Relaxed point defects in InP (F-43m)

Each is one defect in a periodic cell, named by the atoms that it adds and removes. Nearby atoms may have rearranged, and its site needn't be the most stable one. Unless it was free, the lattice is the bulk crystal's, which may come from another functional.

Mn in place of one In atom (In26MnP27, charge +4, atomic moments summing to 2.5 μB), loosely relaxed in r2SCAN:
54
Lattice="-8.8602 0 8.8602 0 8.8602 8.8602 -8.8602 8.8602 0" pbc="T T T"
In -2.94 2.957 0.047
In -5.905 5.914 0.029
In -2.955 0.032 2.949
In -0.042 2.952 2.941
In -5.901 2.978 2.963
In -8.835 5.916 2.95
P -4.429 4.445 4.431
P -7.39 7.384 4.423
P -10.341 10.325 4.435
In -5.908 0.03 5.907
In -8.819 2.952 5.924
In -2.961 2.973 5.897
In -11.807 5.912 5.91
In -5.907 5.932 5.902
In -0.029 5.913 5.907
In -8.867 8.882 5.911
P -7.383 4.442 7.387
P -10.338 7.366 7.382
P -4.428 7.386 7.39
P -13.281 10.324 7.378
P -7.388 10.317 7.387
P -10.334 13.275 7.383
In -5.913 2.956 8.813
In -2.958 5.91 8.825
In -8.86 5.932 8.86
In -11.804 8.884 8.853
In -5.918 8.881 8.867
In -8.861 11.832 8.858
Mn -8.85 17.674 8.87
P -16.383 10.224 10.186
P -10.235 16.341 10.222
P -10.332 4.443 10.339
P -13.292 7.383 10.33
P -7.381 7.366 10.34
P -10.33 10.317 10.336
P -4.439 10.328 10.339
P -13.295 13.269 10.338
P -7.387 13.274 10.336
In -11.816 5.932 11.817
In -5.913 5.912 11.812
In -14.788 8.874 11.788
In -8.853 8.88 11.809
In -11.807 11.831 11.809
P -10.329 7.385 13.298
P -13.289 10.327 13.293
P -7.381 10.328 13.288
P -16.247 13.267 13.285
P -10.332 13.263 13.298
P -13.287 16.226 13.291
In -11.791 8.871 14.792
In -14.774 11.832 14.771
P -13.282 13.263 16.247
P -10.184 10.208 16.407
P -16.349 16.342 16.356

Mn in place of one In atom (In26MnP27, charge +2, atomic moments summing to 3.7 μB), relaxed in r2SCAN:
54
Lattice="-8.8602 0 8.8602 0 8.8602 8.8602 -8.8602 8.8602 0" pbc="T T T"
Mn -8.856 8.852 0.004
In -5.914 2.979 2.948
In -8.859 5.952 2.947
In -8.86 11.784 2.935
In -2.955 0.035 2.954
P -4.426 4.423 4.431
P -7.376 7.377 4.442
P -10.333 10.33 4.444
In -5.907 0.035 5.904
In -2.948 2.976 5.914
In -11.813 5.911 5.909
In -5.912 5.903 5.913
In -8.857 8.868 5.919
P -7.392 4.397 7.387
P -10.332 7.361 7.386
P -4.439 7.381 7.377
P -13.277 10.327 7.389
P -7.385 10.338 7.387
P -10.331 13.304 7.388
In -2.935 11.782 8.848
In -8.861 5.9 8.862
In -14.775 5.953 8.863
In -2.941 5.956 8.85
In -11.8 8.866 8.863
In -5.918 8.87 8.859
In -14.786 11.785 8.856
In -8.857 11.841 8.863
P -10.333 4.393 10.331
P -13.28 7.378 10.345
P -7.385 7.365 10.334
P -16.305 10.194 10.275
P -10.334 10.339 10.334
P -4.44 10.332 10.335
P -13.289 13.281 10.326
P -7.384 13.307 10.336
P -10.267 16.34 10.278
In -11.805 5.905 11.807
In -5.911 5.907 11.809
In -14.761 8.877 11.821
In -8.862 8.87 11.801
In -11.811 11.836 11.812
P -10.342 7.381 13.283
P -13.29 10.342 13.292
P -7.387 10.331 13.28
P -16.254 13.282 13.291
P -10.329 13.283 13.291
P -13.292 16.231 13.288
In -8.867 5.955 14.778
In -11.813 8.885 14.767
In -14.77 11.837 14.77
In -8.874 11.783 14.784
P -10.267 10.197 16.312
P -13.29 13.281 16.253
P -16.303 16.341 16.313

Mn in place of one In atom (In26MnP27, atomic moments summing to 3.8 μB), relaxed in r2SCAN:
54
Lattice="-8.8602 0 8.8602 0 8.8602 8.8602 -8.8602 8.8602 0" pbc="T T T"
In -2.918 0.014 2.919
In -5.905 2.952 2.954
P -4.431 4.426 4.429
P -7.374 7.382 4.418
P -10.327 10.338 4.421
In -5.942 0.014 5.94
In -2.959 2.952 5.902
In -11.817 5.916 5.908
In -5.907 5.921 5.906
In -8.852 8.862 5.898
P -7.384 4.426 7.383
P -10.334 7.389 7.383
P -4.415 7.384 7.374
P -13.301 10.336 7.394
P -7.376 10.333 7.38
P -10.339 13.276 7.38
In -11.778 2.944 8.836
In -5.939 2.948 8.882
In -8.86 5.913 8.861
In -2.937 5.923 8.86
In -11.824 8.858 8.866
In -5.897 8.86 8.853
In -8.861 11.809 8.861
Mn -8.855 17.687 8.866
P -10.335 4.426 10.339
P -13.306 7.385 10.348
P -7.382 7.388 10.339
P -16.324 10.27 10.259
P -10.344 10.332 10.342
P -4.418 10.337 10.327
P -13.289 13.29 10.336
P -7.38 13.28 10.339
P -10.267 16.27 10.269
In -11.816 5.921 11.812
In -5.903 5.917 11.815
In -14.801 8.909 11.785
In -8.868 8.861 11.822
In -17.695 11.809 11.785
In -11.821 11.82 11.823
In -8.865 14.78 11.801
P -10.346 7.383 13.302
P -13.287 10.324 13.292
P -7.393 10.337 13.3
P -16.242 13.292 13.291
P -10.336 13.292 13.295
P -13.288 16.259 13.292
In -8.858 5.922 14.779
In -11.778 8.908 14.799
In -14.757 11.819 14.759
In -8.887 11.805 14.799
P -13.287 13.288 16.248
P -10.249 10.262 16.329
P -16.315 16.27 16.311
In -14.782 14.784 17.716

Mn in place of one In atom (In26MnP27, charge -2, atomic moments summing to 3.8 μB), loosely relaxed in r2SCAN:
54
Lattice="-8.8602 0 8.8602 0 8.8602 8.8602 -8.8602 8.8602 0" pbc="T T T"
P -4.429 4.44 4.429
P -7.39 7.38 4.399
P -10.345 10.338 4.404
In -2.958 2.944 5.902
In -5.914 5.934 5.905
In -8.862 8.87 5.882
P -7.381 4.428 7.379
P -10.343 7.391 7.377
P -4.404 7.378 7.384
P -13.318 10.337 7.373
P -7.38 10.332 7.381
P -10.341 13.283 7.38
In -8.864 5.912 8.857
In -11.84 8.87 8.857
In -5.88 8.87 8.862
In -14.79 11.801 8.89
In -8.856 11.824 8.868
In -11.757 14.8 8.902
P -10.203 16.302 10.217
P -10.343 4.426 10.338
P -13.319 7.378 10.33
P -7.377 7.387 10.34
P -16.318 10.302 10.263
P -10.342 10.329 10.342
P -4.4 10.331 10.348
P -13.283 13.3 10.336
P -7.367 13.279 10.348
In -11.812 5.936 11.807
In -14.814 8.907 11.764
In -8.857 8.867 11.838
In -17.69 11.803 11.791
In -11.82 11.824 11.831
In -5.901 11.795 11.82
In -14.751 14.772 11.834
In -8.901 14.778 11.756
In -11.749 17.63 11.75
P -10.338 7.384 13.32
P -13.295 10.314 13.283
P -7.373 10.328 13.319
P -16.246 13.298 13.304
P -10.331 13.293 13.298
P -13.289 16.269 13.291
In -11.775 8.92 14.81
In -14.747 11.823 14.761
In -8.893 11.789 14.792
In -17.681 14.803 14.825
In -11.828 14.761 14.75
In -14.833 17.628 14.831
P -13.279 13.292 16.249
P -10.257 10.286 16.32
P -16.369 16.306 16.382
Mn -8.869 8.869 17.715
In -11.786 11.786 17.684
In -14.822 14.781 17.673

Mn in place of one In atom (In26MnP27, charge -4, atomic moments summing to 2.3 μB), loosely relaxed in r2SCAN:
54
Lattice="-8.8602 0 8.8602 0 8.8602 8.8602 -8.8602 8.8602 0" pbc="T T T"
P -4.427 4.432 4.431
P -7.392 7.37 4.402
P -10.351 10.334 4.405
In -5.912 5.934 5.916
In -8.866 8.863 5.872
In -11.804 11.808 5.919
P -7.372 4.405 7.38
P -10.342 7.37 7.379
P -4.394 7.366 7.403
P -13.317 10.333 7.371
P -7.385 10.329 7.382
P -10.343 13.311 7.38
Mn -8.872 0.091 8.85
In -8.86 5.881 8.861
In -11.846 8.864 8.855
In -5.876 8.866 8.861
In -14.81 11.751 8.937
In -8.86 11.85 8.86
In -11.705 14.841 8.969
P -10.101 16.451 10.124
P -16.389 10.193 10.193
P -10.344 4.405 10.347
P -13.319 7.37 10.326
P -7.374 7.373 10.343
P -10.336 10.33 10.337
P -13.287 13.289 10.327
P -7.376 13.312 10.342
P -4.402 10.328 10.354
In -14.833 8.917 11.748
In -8.955 14.839 11.721
In -11.719 17.603 11.729
In -11.805 5.936 11.807
In -8.858 8.863 11.845
In -17.647 11.75 11.77
In -11.838 11.82 11.835
In -5.916 11.808 11.803
In -14.741 14.739 11.838
P -10.318 7.366 13.327
P -13.289 10.297 13.291
P -7.366 10.328 13.316
P -16.249 13.285 13.291
P -10.337 13.287 13.287
P -13.295 16.27 13.287
In -14.744 11.818 14.741
In -11.842 14.745 14.74
In -11.753 8.91 14.826
In -8.923 11.764 14.801
In -17.613 14.837 14.873
In -14.855 17.604 14.861
P -13.297 13.289 16.246
P -10.209 10.22 16.369
P -16.464 16.451 16.475
In -14.864 14.842 17.622
In -11.78 11.765 17.654

Mn in place of one In atom (In26MnP27, charge -3, atomic moments summing to 3.1 μB), relaxed in r2SCAN:
54
Lattice="-8.8602 0 8.8602 0 8.8602 8.8602 -8.8602 8.8602 0" pbc="T T T"
P -4.429 4.431 4.43
P -7.396 7.377 4.4
P -10.343 10.331 4.398
In -5.907 5.939 5.905
In -8.863 8.869 5.881
In -11.818 11.789 5.902
P -7.377 4.425 7.375
P -10.345 7.38 7.376
P -4.398 7.373 7.4
P -13.326 10.332 7.373
P -7.376 10.33 7.38
P -10.347 13.278 7.374
Mn -8.861 0.079 8.861
In -8.863 5.903 8.859
In -11.842 8.87 8.853
In -5.879 8.871 8.867
In -14.788 11.795 8.899
In -8.857 11.826 8.861
In -11.736 14.797 8.917
P -10.154 16.338 10.156
P -10.346 4.424 10.344
P -13.323 7.378 10.322
P -7.373 7.379 10.345
P -16.33 10.295 10.255
P -10.345 10.332 10.34
P -13.286 13.296 10.337
P -7.369 13.28 10.348
P -4.391 10.324 10.355
In -8.911 14.799 11.74
In -11.718 17.601 11.733
In -11.818 5.941 11.809
In -14.818 8.911 11.766
In -8.859 8.87 11.835
In -17.683 11.797 11.796
In -11.83 11.82 11.838
In -5.902 11.788 11.818
In -14.741 14.76 11.841
P -10.325 7.375 13.321
P -13.287 10.303 13.295
P -7.371 10.323 13.323
P -16.242 13.298 13.298
P -10.335 13.301 13.287
P -13.292 16.285 13.289
In -11.84 14.762 14.741
In -11.763 8.908 14.819
In -14.743 11.82 14.751
In -8.899 11.793 14.78
In -17.672 14.798 14.841
In -14.853 17.602 14.855
P -13.289 13.297 16.247
P -10.249 10.291 16.327
P -16.425 16.336 16.421
In -11.796 11.789 17.681
In -14.841 14.799 17.663

Mn in place of one In atom (In26MnP27, charge -1, atomic moments summing to 4.4 μB), loosely relaxed in r2SCAN:
54
Lattice="-8.8602 0 8.8602 0 8.8602 8.8602 -8.8602 8.8602 0" pbc="T T T"
In -5.911 2.967 2.951
P -4.429 4.437 4.431
P -7.387 7.386 4.42
P -10.339 10.339 4.426
In -2.951 2.966 5.907
In -5.909 5.926 5.904
In -8.861 8.867 5.899
P -7.378 4.433 7.381
P -10.337 7.384 7.384
P -4.422 7.383 7.386
P -13.292 10.34 7.379
P -7.382 10.338 7.384
P -10.335 13.299 7.385
In -8.86 5.907 8.86
In -11.821 8.867 8.859
In -5.899 8.866 8.86
In -14.801 11.788 8.877
In -8.861 11.824 8.86
In -11.795 14.792 8.888
Mn -8.856 17.674 8.864
P -10.339 4.433 10.342
P -13.298 7.386 10.334
P -7.381 7.384 10.339
P -16.327 10.267 10.25
P -10.337 10.337 10.34
P -4.428 10.339 10.343
P -13.297 13.28 10.331
P -7.385 13.299 10.335
P -10.289 16.301 10.285
In -11.814 5.926 11.813
In -14.801 8.901 11.778
In -8.86 8.866 11.822
In -17.7 11.789 11.778
In -11.821 11.822 11.823
In -14.764 14.763 11.816
In -8.893 14.792 11.793
In -11.793 17.705 11.792
P -10.333 7.385 13.301
P -13.287 10.325 13.293
P -7.379 10.339 13.295
P -16.248 13.28 13.284
P -10.328 13.279 13.301
P -13.289 16.242 13.292
In -11.778 8.899 14.804
In -14.758 11.822 14.759
In -8.88 11.786 14.805
In -17.691 14.793 14.787
In -11.815 14.762 14.765
In -14.788 17.705 14.788
P -10.248 10.26 16.335
P -13.279 13.279 16.253
P -16.293 16.301 16.295
In -11.777 11.785 17.703
In -14.786 14.792 17.691

Mn in place of one In atom (In26MnP27, charge +1, atomic moments summing to 3.2 μB), relaxed in r2SCAN:
54
Lattice="-8.8602 0 8.8602 0 8.8602 8.8602 -8.8602 8.8602 0" pbc="T T T"
Mn -8.855 8.85 0.005
In -5.915 2.973 2.947
In -8.857 5.948 2.949
In -8.863 11.784 2.937
In -2.955 0.038 2.953
P -4.429 4.423 4.431
P -7.372 7.383 4.442
P -10.33 10.331 4.445
In -5.909 0.038 5.904
In -2.946 2.974 5.913
In -11.81 5.906 5.911
In -5.911 5.898 5.912
In -8.853 8.858 5.922
P -7.391 4.399 7.387
P -10.332 7.37 7.388
P -4.439 7.388 7.375
P -13.275 10.33 7.389
P -7.384 10.345 7.386
P -10.329 13.309 7.389
In -2.943 5.954 8.847
In -2.936 11.781 8.85
In -14.775 5.949 8.867
In -8.861 5.895 8.86
In -11.799 8.858 8.868
In -5.92 8.861 8.856
In -14.784 11.784 8.854
In -8.856 11.831 8.863
P -10.333 4.399 10.33
P -13.279 7.382 10.347
P -7.387 7.371 10.332
P -16.309 10.195 10.272
P -10.333 10.345 10.336
P -4.441 10.334 10.331
P -13.289 13.287 10.328
P -7.385 13.311 10.337
P -10.267 16.343 10.278
In -11.808 5.9 11.81
In -5.912 5.907 11.807
In -14.761 8.872 11.82
In -8.864 8.86 11.799
In -11.811 11.825 11.811
P -10.345 7.388 13.283
P -13.291 10.349 13.291
P -7.391 10.335 13.28
P -16.251 13.286 13.291
P -10.331 13.287 13.289
P -13.29 16.235 13.291
In -8.868 5.953 14.774
In -11.814 8.882 14.766
In -14.769 11.826 14.771
In -8.875 11.782 14.784
P -10.263 10.196 16.318
P -13.29 13.288 16.252
P -16.303 16.343 16.314
